Relaxed structures: GaSb/InAs0.875Sb0.125 on Al0.75Ga0.25Sb(001)

Each layer is strained to the substrate's lattice, and an alloy is one quasirandom cell.

A superlattice of the two layers (As21Ga24In24Sb27), relaxed in r2SCAN:
96
Lattice="8.6988 0 0 0 8.6988 0 0 0 36.6076" pbc="T T T"
Ga 4.347 4.35 0.741
Ga 4.321 0 0.776
Ga 0.002 4.361 0.759
Ga 0.026 8.686 0.798
Sb 2.179 4.355 2.27
Sb 6.519 4.354 2.263
Sb 2.18 8.694 2.319
Sb 6.518 8.694 2.267
Ga 2.176 2.187 3.796
Ga 6.522 2.175 3.776
Ga 2.18 6.512 3.807
Ga 6.518 6.525 3.785
Sb 4.353 2.179 5.307
Sb 8.694 2.179 5.303
Sb 4.354 6.52 5.317
Sb 8.694 6.521 5.306
Ga 4.35 0.002 6.824
Ga 8.698 0.001 6.818
Ga 4.352 4.347 6.829
Ga 8.696 4.349 6.823
Sb 2.173 0.002 8.341
Sb 6.525 0.002 8.342
Sb 2.173 4.349 8.341
Sb 6.526 4.349 8.34
Ga 2.173 2.176 9.862
Ga 6.525 2.179 9.857
Ga 2.175 6.523 9.86
Ga 6.524 6.521 9.855
Sb 4.354 2.181 11.374
Sb 8.694 2.181 11.378
Sb 4.354 6.519 11.375
Sb 8.695 6.519 11.375
Ga 4.362 0.002 12.88
Ga 8.685 0 12.882
Ga 4.349 4.349 12.906
Ga 0 4.351 12.907
Sb 2.174 0.002 14.366
Sb 6.524 0.002 14.422
Sb 2.175 4.349 14.425
Sb 6.524 4.349 14.429
Ga 2.174 2.145 15.913
Ga 2.174 6.556 15.907
Ga 6.525 2.174 15.956
Ga 6.524 6.526 15.951
Sb 0.021 2.148 17.443
Sb 4.329 2.148 17.439
Sb 0.02 6.553 17.436
Sb 4.328 6.551 17.43
In 0.107 4.353 19.133
In 4.24 4.353 19.124
In 0.003 8.696 19.235
In 4.349 8.694 19.224
Sb 6.518 4.356 20.71
As 2.181 8.693 20.744
As 6.52 8.693 20.744
As 2.178 4.355 20.75
In 6.509 2.098 22.323
In 2.189 2.169 22.256
In 2.176 6.531 22.278
In 6.523 6.602 22.347
As 0.015 2.161 23.762
As 4.333 2.162 23.817
As 0.016 6.536 23.818
As 4.334 6.536 23.824
In 0.01 0.027 25.301
In 4.34 0.001 25.341
In 0.001 4.322 25.282
In 4.351 4.348 25.323
As 2.156 0.022 26.812
As 6.543 0.021 26.818
As 2.157 4.326 26.814
As 6.545 4.326 26.815
In 2.091 6.535 28.267
In 6.616 6.522 28.29
In 2.17 2.16 28.354
In 6.53 2.175 28.374
As 4.336 2.148 29.876
As 0.014 2.159 29.879
As 0.018 6.544 29.878
Sb 4.34 6.537 29.886
In 0.007 0.007 31.433
In 4.252 4.246 31.445
In 0.082 4.349 31.354
In 4.349 0.088 31.525
As 2.153 0.019 32.994
As 6.55 0.024 32.995
As 2.143 4.331 33.002
Sb 6.542 4.333 33.003
In 2.145 2.169 34.533
In 2.173 6.531 34.493
In 6.551 2.086 34.622
In 6.523 6.62 34.577
As 0.022 2.155 36.117
As 4.326 2.157 36.062
As 0.02 6.544 36.062
As 4.327 6.544 36.057
